Relaxed structures: amorphous Zr50Bi41Te9 oxide

A learned potential made each cell by melting and quenching, and DFT then relaxed it at 0 K.

A cell of the glass, with its volume free (Bi14O63Te3Zr18), relaxed in r2SCAN+rVV10:
98
Lattice="11.3478 0 0 0 11.3478 0 0 0 11.3478" pbc="T T T"
Bi 7.139 4.531 0.06
Zr 9.493 10.695 0.085
Zr 3.618 9.816 0.317
O 5.919 6.344 0.445
O 0.164 4.214 0.529
O 9.074 5.562 0.495
Zr 3.82 1.766 0.572
O 5.986 1.921 0.586
O 9.707 1.409 0.688
O 7.613 11.055 0.729
O 1.785 2.021 0.804
Zr 0.144 8.39 1.025
O 4.04 11.311 1.619
Zr 7.632 1.451 1.828
O 8.043 3.472 1.826
O 3.892 8.481 1.777
O 10.201 9.899 1.819
O 3.271 5.397 1.988
Zr 4.795 6.756 2.093
O 1.48 9.47 2.156
Bi 9.859 4.738 2.263
O 10.796 6.979 2.345
O 3.975 2.504 2.515
Bi -0.001 0.22 2.877
O 5.519 4.742 3.141
O 6.538 1.048 3.446
O 9.289 0.996 3.375
O 8.401 5.754 3.498
O 6.069 7.361 3.558
Zr 4.592 0.654 3.653
Zr 2.785 9.338 3.671
Te 3.896 3.941 3.752
O 4.751 9.911 3.784
O 2.536 0.185 3.892
Bi 1.192 6.163 3.873
O 3.21 7.361 4.06
O 0.267 2.228 4.207
Bi 9.575 7.443 4.438
O 0.662 8.145 4.616
Zr 6.768 5.544 4.727
Bi 9.584 2.459 4.89
Bi 6.436 8.973 4.882
O 4.567 2.608 4.977
O 0.227 10.844 4.993
O 10.69 5.76 5.067
Bi 1.568 1.143 5.616
O 4.832 5.795 5.559
O 4.724 0.183 5.709
O 2.215 5.44 5.693
O 7.609 7.089 5.75
O 2.672 9.382 5.877
O 6.879 4.07 6.1
Zr 3.305 7.22 6.192
O 5.062 8.462 6.414
Zr 0.49 9.197 6.412
Bi 6.284 1.42 6.503
O 8.986 1.044 6.551
O 9.938 8.729 6.74
O 11.054 2.543 6.807
Bi 0.794 4.81 7.196
O 1.446 7.402 7.192
Bi 4.863 4.492 7.285
Zr 4.194 10.199 7.253
O 2.461 3.393 7.466
O 0.104 11.264 7.588
O 2.76 0.24 7.797
O 6.02 10.838 7.878
Te 10.232 1.327 7.987
Te 8.163 5.941 8.016
O 5.124 2.122 8.12
O 3.741 6.462 8.095
O 6.297 5.58 8.554
O 7.813 7.675 8.744
O 0.454 9.105 8.659
O 3.283 9.077 8.722
Zr 3.14 2.093 8.765
O 10.166 6.667 8.75
Zr 9.632 8.701 8.808
O 1.285 5.453 9.224
Zr 1.858 7.536 9.288
O 1.205 1.648 9.357
Zr 1.473 10.833 9.396
O 8.576 10.429 9.496
O 10.647 3.401 9.618
O 8.505 4.873 9.559
Bi 5.228 7.409 9.561
Bi 6.52 11.279 10.035
Zr 10.535 5.278 10.286
O 3.336 0.308 10.416
O 3.696 3.186 10.401
O 11.284 0.006 10.631
O 3.395 7.015 10.695
O 5.383 9.592 10.699
O 10.13 8.763 10.839
O 1.773 9.294 10.869
Zr 0.099 2.166 11.086
O 0.691 6.817 11.121
Bi 2.334 5.028 11.337

A cell of the glass, with its volume free (Bi16O66Te3Zr18), relaxed in r2SCAN+rVV10:
103
Lattice="11.729 0 0 0 11.729 0 0 0 11.729" pbc="T T T"
Zr 9.207 3.358 0.002
O 11.192 2.871 0.233
O 5.254 6.301 0.231
Bi 4.501 8.424 0.193
O 0.956 5.718 0.258
Te 7.659 10.772 0.281
Bi 8.431 6.693 0.648
Bi 6.231 1.967 0.969
O 7.108 9.137 1.014
O 1.758 2.974 1.16
O 11.728 0.366 1.309
O 5.072 3.755 1.376
O 9.355 4.883 1.56
O 0.414 7.986 1.644
Zr 2.111 6.685 1.712
O 9.014 2.303 1.887
O 4.454 1.32 1.994
O 3.228 5.053 2.216
O 3.859 7.669 2.232
O 9.035 7.77 2.345
Bi 0.013 2.186 2.354
Zr 3.25 2.979 2.41
Zr 5.203 5.841 2.357
O 9.175 10.563 2.418
O 6.83 11.396 2.53
Bi 11.364 10.428 2.645
O 6.968 5.059 2.822
Bi 10.898 6.812 3.191
O 6.227 7.681 3.158
Zr 7.645 9.228 3.168
Bi 4.756 11.23 3.155
Zr 8.562 0.762 3.312
O 1.948 1.408 3.269
Zr 8.532 3.912 3.322
O 7.02 2.334 3.545
O 1.44 6.43 3.631
O 10.647 0.357 3.829
O 2.995 3.471 4.442
O 4.486 5.928 4.356
O 9.778 5.098 4.48
O 11.148 8.519 4.493
O 9.437 2.392 4.63
O 6.143 9.971 4.615
O 1.697 10.693 4.633
Bi 4.762 8.082 4.733
O 8.475 8.528 4.806
O 4.929 0.652 4.874
Zr 2.553 5.371 4.988
O 8.208 0.03 5.094
Bi 5.73 2.889 5.168
Bi 2.109 0.991 5.323
Te 7.52 6.347 5.376
O 7.338 4.41 5.587
Zr 1.03 9.094 5.666
Zr 10.189 0.613 5.922
O 0.658 5.087 5.903
O 0.158 1.709 5.975
O 2.268 7.545 5.985
Bi 10.552 3.943 6.154
O 6.051 7.22 6.255
O 10.881 10.456 6.279
Zr 6.46 11.293 6.294
Zr 9.628 8.703 6.407
O 6.391 1.65 6.75
O 8.728 6.759 6.808
O 2.984 5.365 7.038
O 11.586 8.027 7.02
O 8.028 10.061 7.018
O 4.82 10.439 7.173
O 9.042 1.05 7.586
Zr 1.086 6.287 7.643
O 1.804 9.911 7.566
O 10.864 5.608 7.95
O 8.776 4.092 7.983
Bi 3.692 8.898 8.043
Bi 3.234 3.758 8.49
O 9.791 9.007 8.5
O 6.821 0.013 8.74
Bi 7.599 2.282 8.663
Zr 0.048 9.522 8.708
Zr 8.818 10.837 8.71
O 10.821 11.353 8.869
O 5.136 4.65 8.977
Te 9.306 5.606 8.965
O 1.463 4.844 9.095
O 0.959 7.599 9.264
Bi 4.911 0.117 9.693
O 1.05 2.158 9.889
O 4.187 9.728 9.915
O 10.132 4.564 10.324
O 8.153 9.943 10.416
O 9.012 1.661 10.495
Bi 11.335 0.838 10.71
O 5.418 2.212 10.696
O 0.197 9.678 10.71
O 3.224 3.972 10.777
Zr 5.253 4.408 10.919
Zr 1.15 3.888 11.016
O 7.341 4.096 11.23
O 10.136 7.228 11.265
Zr 0.334 7.738 11.26
O 5.833 11.309 11.585
O 2.514 7.838 11.676

A cell of the glass, with its volume free (Bi14O65Te4Zr18), relaxed in r2SCAN+rVV10:
101
Lattice="11.4686 0 0 0 11.4686 0 0 0 11.4686" pbc="T T T"
O 4.344 2.93 0.223
Te 4.634 7.699 0.163
O 0.921 7.968 0.316
O 3.867 5.766 0.382
Zr 0.854 0.788 0.467
Zr 7.896 5.173 0.477
O 3.259 9.455 0.452
O 5.389 0.404 0.614
Te 9.134 2.126 0.56
O 5.808 9.163 0.75
Te 9.475 9.827 0.694
O 2.815 0.434 0.998
O 6.904 3.585 0.98
O 9.735 3.932 1.074
Bi 11.13 6.369 1.108
O 6.125 6.547 1.054
O 9.327 7.987 1.051
O 7.79 10.589 1.192
Zr 5.593 2.306 1.83
O 10.907 1.307 1.861
Zr 1.818 8.889 1.946
O 0.642 10.495 1.888
O 3.885 7.695 1.992
Zr 4.514 10.541 2.019
O 2.525 4.462 2.051
O 8.46 5.848 2.334
Zr 4.324 5.621 2.489
Bi 7.249 7.912 2.482
O 7.184 1.486 2.688
O 9.439 10.034 2.809
O 4.516 0.982 3.084
O 0.757 7.569 3.061
O 5.252 3.821 3.254
O 6.031 10.046 3.256
O 2.954 10.192 3.32
Zr 7.736 11.199 3.348
Zr 10.982 11.341 3.447
O 11.263 4.89 3.533
Bi 9.333 4.022 3.61
O 5.845 6.635 3.704
Zr 1.753 4.502 3.98
O 3.192 5.896 4.149
O 9.403 0.878 4.195
Zr 2.885 0.723 4.308
O 2.593 2.765 4.416
O 0.895 0.675 4.618
Bi 10.942 7.626 4.769
O 11.159 9.712 4.811
O 7.888 8.278 4.979
O 8.539 5.296 5.223
Bi 5.329 2.995 5.276
Zr 6.912 6.59 5.387
O 7.51 11.221 5.388
O 7.435 2.702 5.649
Bi 3.517 7.759 5.712
O 10.063 3.087 5.777
O 3.495 0.486 6.094
O 1.251 4.566 6.1
O 5.768 4.886 6.121
O 1.161 7.833 6.066
Zr 8.853 1.178 6.189
Bi 1.069 10.096 6.521
Bi 0.49 2.508 6.608
O 5.563 7.513 6.647
Bi 7.28 9.573 6.738
O 10.614 0.397 6.964
Zr 8.288 4.18 6.997
O 3.359 6.174 7.095
O 3.128 9.198 7.42
O 9.209 9.255 7.427
O 7.645 6.247 7.522
O 7.783 0.294 7.893
Bi 4.522 10.822 7.893
O 8.978 2.51 7.951
Bi 1.518 5.588 7.998
Bi 5.298 5.693 8.159
O 6.645 3.713 8.274
O 9.663 5.114 8.438
O 0.234 9.423 8.377
O 0.374 3.562 8.522
Bi 9.937 10.738 8.79
Zr 7.353 1.972 9.116
Te 8.782 6.721 9.126
O 3.04 4.702 9.31
O 5.663 9.627 9.429
O 3.022 11.266 9.358
O 5.538 0.993 9.565
Bi 1.877 9.363 9.891
Zr 10.617 3.954 10.041
O 7.281 6.149 10.117
O 8.527 3.338 10.481
O 8.445 9.522 10.454
O 8.069 0.802 10.624
O 0.553 10.844 10.611
Zr 3.786 1.157 10.822
O 10.681 1.977 10.849
O 9.723 5.859 10.797
Zr 6.663 10.662 10.767
O 1.982 2.229 10.852
O 0.69 4.846 11.08
Zr 2.669 4.207 11.262

A cell of the glass, with its volume free (Bi14O63Te3Zr18), relaxed in r2SCAN+rVV10:
98
Lattice="11.3891 0 0 0 11.3891 0 0 0 11.3891" pbc="T T T"
O 4.348 4.207 0.172
Zr 2.33 3.946 0.289
O 9.7 6.841 0.333
O 6.184 6.408 0.533
O 11.181 0.497 0.637
Zr 1.848 0.166 0.731
O 8.287 4.619 0.753
Zr 6.087 8.483 0.833
Te 9.461 8.713 0.762
O 7.653 10.91 0.791
O 3.917 0.569 0.911
O 9.108 1.977 0.984
Bi 2.156 7.836 1.131
O 0.345 3.522 1.167
Zr 10.282 4.926 1.34
O 2.578 5.642 1.519
O 11.246 8.691 1.5
O 6.041 1.807 1.593
O 4.303 7.693 1.556
Zr 4.73 5.496 1.741
O 2.312 9.956 1.842
Zr 7.564 3.164 2.009
Zr 10.936 1.85 2.217
O 1.78 1.49 2.31
O 11.292 6.038 2.537
Zr 3.924 1.727 2.552
O 6.745 8.983 2.646
O 9.601 3.626 2.832
O 3.591 3.68 2.753
O 6.302 4.56 2.793
O 9.646 0.075 2.992
Bi 7.476 11.287 3.092
O 1.91 7.702 3.235
O 9.131 7.766 3.334
Zr 11.122 7.862 3.462
Bi 3.749 9.61 3.546
O 7.662 2.168 3.808
Bi 2.167 5.351 3.873
O 4.188 0.375 3.963
O 4.198 6.081 3.97
O 11.069 1.801 4.249
Zr 7.593 8.219 4.55
O 0.299 9.449 4.717
Zr 9.227 3.035 4.899
O 8.224 10.191 4.879
O 6.403 6.613 4.999
Bi 5.97 4.536 5.066
Bi 10.224 11.108 5.111
O 5.696 9.038 5.208
O 11.29 6.968 5.305
O 10.881 4.113 5.494
O 8.099 4.515 5.549
O 3 9.189 5.521
O 2.443 3.993 5.738
Zr 4.562 7.327 5.809
O 2.556 6.783 6.027
Bi 0.902 2.625 6.137
O 9.164 1.581 6.335
O 8.608 7.791 6.321
Zr 1.194 8.359 6.271
Bi 10.017 5.875 6.694
Bi 5.291 10.734 6.656
O 4.834 5.635 6.96
O 10.755 9.503 7.47
O 6.441 2.399 7.561
O 4.753 8.671 7.609
O 7.205 10.915 7.627
Bi 2.671 5.263 7.667
O 0.574 6.597 7.698
O 0.227 3.802 8.022
O 1.131 0.866 8.097
Zr 8.052 1.341 8.067
Bi 8.756 8.879 8.149
O 1.775 9.233 8.128
O 3.449 2.926 8.214
O 3.88 10.987 8.364
O 9.02 3.198 8.795
O 9.561 7.006 8.915
Zr 0.227 10.707 8.916
Bi 5.355 3.443 9.029
O 9.877 0.461 9.138
Zr 2.899 1.204 9.15
O 3.021 7.105 9.119
Te 3.483 8.955 9.06
Te 10.726 3.185 9.546
Bi 0.28 6.733 9.77
O 4.877 1.594 9.951
O 7.506 1.125 10.14
O 1.62 4.966 10.209
O 1.81 10.801 10.221
O 10.409 4.886 10.396
Bi 7.911 6.049 10.524
O 10.089 9.684 10.577
O 2.163 2.018 10.873
O 7.726 8.23 10.895
Zr 9.175 0.392 11.142
O 5.313 9.952 11.138
Zr 5.839 0.48 11.333

A cell of the glass, with its volume free (Bi16O66Te3Zr18), relaxed in r2SCAN+rVV10:
103
Lattice="11.4067 0 0 0 11.4067 0 0 0 11.4067" pbc="T T T"
O 9.651 8.781 0.197
Zr 6.556 0.412 0.485
Zr 1.575 2.059 0.476
Te 7.568 3.876 0.511
O 1.415 6.22 0.626
Bi 0.379 9.692 0.828
O 3.866 5.992 1.13
Zr 7.779 8.973 1.054
Zr 3.895 10.154 1.08
O 2.831 0.675 1.37
Zr 9.87 1.17 1.364
O 2.726 3.441 1.439
O 8.322 11.255 1.355
O 5.941 9.938 1.545
O 6.067 4.211 1.651
O 8.398 2.689 1.909
O 0.099 2.467 1.997
O 7.46 7.168 2.019
O 2.266 9.16 2.024
O 5.717 1.322 2.078
Zr 2.075 5.287 2.398
O 10.957 10.953 2.35
O 11.378 5.763 2.842
Bi 5.389 5.973 2.808
Bi 3.892 1.785 2.941
O 8.61 9.236 2.965
Bi 9.236 5.041 3.063
O 3.868 10.78 3.294
O 3.863 4.639 3.486
O 9.665 1.175 3.592
O 2.144 6.91 3.794
Zr 9.809 10.489 4.036
Bi 7.656 1.955 4.149
O 7.188 5.047 4.145
O 0.057 8.921 4.06
Zr 2.337 9.224 4.089
Bi 0.198 2.392 4.159
O 1.557 4.137 4.174
Bi 7.6 7.814 4.167
O 4.28 8.561 4.389
Te 5.366 10.268 4.431
O 9.95 3.687 4.537
O 9.421 6.73 4.458
Zr 0.219 6.969 4.469
O 5.348 0.918 4.695
O 7.899 11.326 4.841
O 1.843 10.861 5.188
Zr 3.168 4.6 5.496
O 4.884 5.933 5.608
O 8.949 9.038 5.59
O 4.782 3.306 5.823
O 10.455 11.139 5.946
Zr 6.427 4.68 6.074
O 1.641 8.406 6.112
O 4.75 10.341 6.225
O 7.784 3.059 6.302
O 11.086 6.42 6.385
Bi 4.439 1.196 6.604
Zr 0.639 10.215 6.689
O 2.099 3.331 6.759
O 7.779 6.15 6.815
Zr 9.34 7.469 6.843
O 2.584 6.04 6.881
Bi 4.134 7.637 6.864
Bi 8.353 10.989 7.019
Bi 9.863 3.696 7.201
O 6.234 0.848 7.6
O 10.91 8.671 7.723
Zr 1.073 7.17 7.887
O 9.303 1.7 7.969
O 7.897 8.928 7.992
O 6.134 4.432 8.092
O 0.209 2.557 8.364
O 5.641 7.111 8.45
O 1.005 11.213 8.385
O 0.551 5.164 8.602
Bi 7.236 2.567 8.66
Te 1.761 3.602 8.668
O 2.754 8.184 8.697
O 8.712 4.328 8.912
O 9.309 6.915 8.898
Zr 7.29 6.043 9.002
O 9.766 10.725 9.089
Bi 2.971 11.099 9.345
Zr 10.667 1.02 9.474
Zr 9.163 8.875 9.633
Bi 5.845 9.067 9.56
O 3.307 5.75 9.848
O 0.675 7.416 9.943
O 2.429 1.611 10.053
O 7.355 7.768 10.479
O 7.434 10.241 10.615
O 0.859 3.648 10.729
O 6.449 5.074 10.662
Bi 11.191 5.589 10.748
Zr 2.735 7.381 10.736
O 9.465 1.856 10.856
O 2.298 9.94 10.963
O 4.8 11.294 10.966
O 6.676 2.401 11.12
Bi 4.342 4.404 11.139
O 4.421 8.471 11.234
O 0.124 0.462 11.399

A cell of the glass, with its volume free (Bi14O63Te3Zr18), relaxed in r2SCAN+rVV10:
98
Lattice="11.4569 0 0 0 11.4569 0 0 0 11.4569" pbc="T T T"
Zr 8.916 1.884 -0.001
O 4.328 1.925 0.079
O 7.072 9.128 0.233
O 8.61 6.628 0.334
Zr 9.121 10.09 0.398
O 1.812 10.841 0.379
O 10.83 2.624 0.584
Zr 0.473 0.821 0.745
Te 3.544 3.458 0.768
O 1.614 5.054 0.809
O 10.745 8.833 0.887
O 1.993 2.537 1.445
O 8.056 2.812 1.497
O 11.007 6.489 1.597
O 4.881 10.669 1.707
O 10.146 0.068 1.79
O 4.716 8.026 1.88
Bi 2.988 9.742 1.853
Bi 9.18 4.55 2.136
Zr 6.43 9.289 2.156
O 8.543 9.291 2.302
Zr 1.181 5.796 2.618
Zr 10.157 8.021 2.723
O 0.862 0.891 2.84
O 2.604 7.191 2.864
Bi 5.301 1.028 3.049
O 11.312 4.219 3.174
O 2.503 4.329 3.491
O 8.933 6.57 3.539
Te 4.479 6.997 3.471
Zr 1.15 2.735 3.629
O 6.412 7.705 3.558
O 6.487 10.703 3.673
O 11.024 9.46 3.853
Zr 10.784 11.456 3.902
O 0.062 6.847 4.134
O 3.652 0.46 4.252
O 8.958 4.09 4.332
O 4.816 3.373 4.693
O 6.567 1.463 4.823
O 4.041 8.278 4.779
O 9.148 0.208 5.025
O 11.167 2.107 5.001
Zr 10.418 5.339 5.125
Zr 7.69 7.162 5.098
Te 3.37 4.328 5.43
Bi 1.217 8.888 5.379
O 0.871 11.039 5.366
O 2.265 2.68 5.499
Zr 7.302 10.964 5.528
O 8.042 9.003 5.642
Bi 8.88 2.402 5.936
O 0.797 4.75 5.957
Zr 2.768 0.372 6.067
O 9.29 6.582 6.199
O 6.168 6.478 6.25
Zr 5.677 2.359 6.425
O 2.925 9.892 6.693
O 10.007 4.116 6.931
O 5.88 10.215 6.867
Zr 0.485 2.956 7.017
Bi 4.613 8.53 6.988
O 7.159 0.948 7.148
O 4.318 1.102 7.115
O 7.026 3.688 7.222
O 4.184 3.858 7.178
O 0.247 8.52 7.287
O 1.622 1.3 7.636
O 10.335 1.758 7.679
Bi 9.134 8.344 7.902
Bi 6.007 5.33 8.07
O 8.882 10.627 8.143
Bi 1.034 6.667 8.218
Bi 10.863 11.411 8.56
O 0.459 4.009 8.807
O 6.977 8.609 8.774
Bi 6.777 10.897 8.841
Zr 9.553 4.614 8.933
O 10.439 6.578 8.853
O 3.238 7.791 8.911
O 7.944 5.938 8.974
Bi 3.254 1.64 9.351
O 3.804 11.023 9.484
Bi 2.216 9.73 9.83
O 8.745 3.035 9.861
O 9.346 8.654 10.207
O 1.056 7.26 10.294
O 1.255 1.723 10.399
O 2.913 3.949 10.475
Zr 7.282 7.451 10.536
O 5.558 6.515 10.554
O 10.454 0.147 10.719
O 10.524 4.959 10.793
Zr 0.72 3.754 10.884
Bi 3.427 6.76 10.856
Zr 10.542 7.099 11.07
O 7.9 0.176 11.223
O 3.321 8.823 11.404
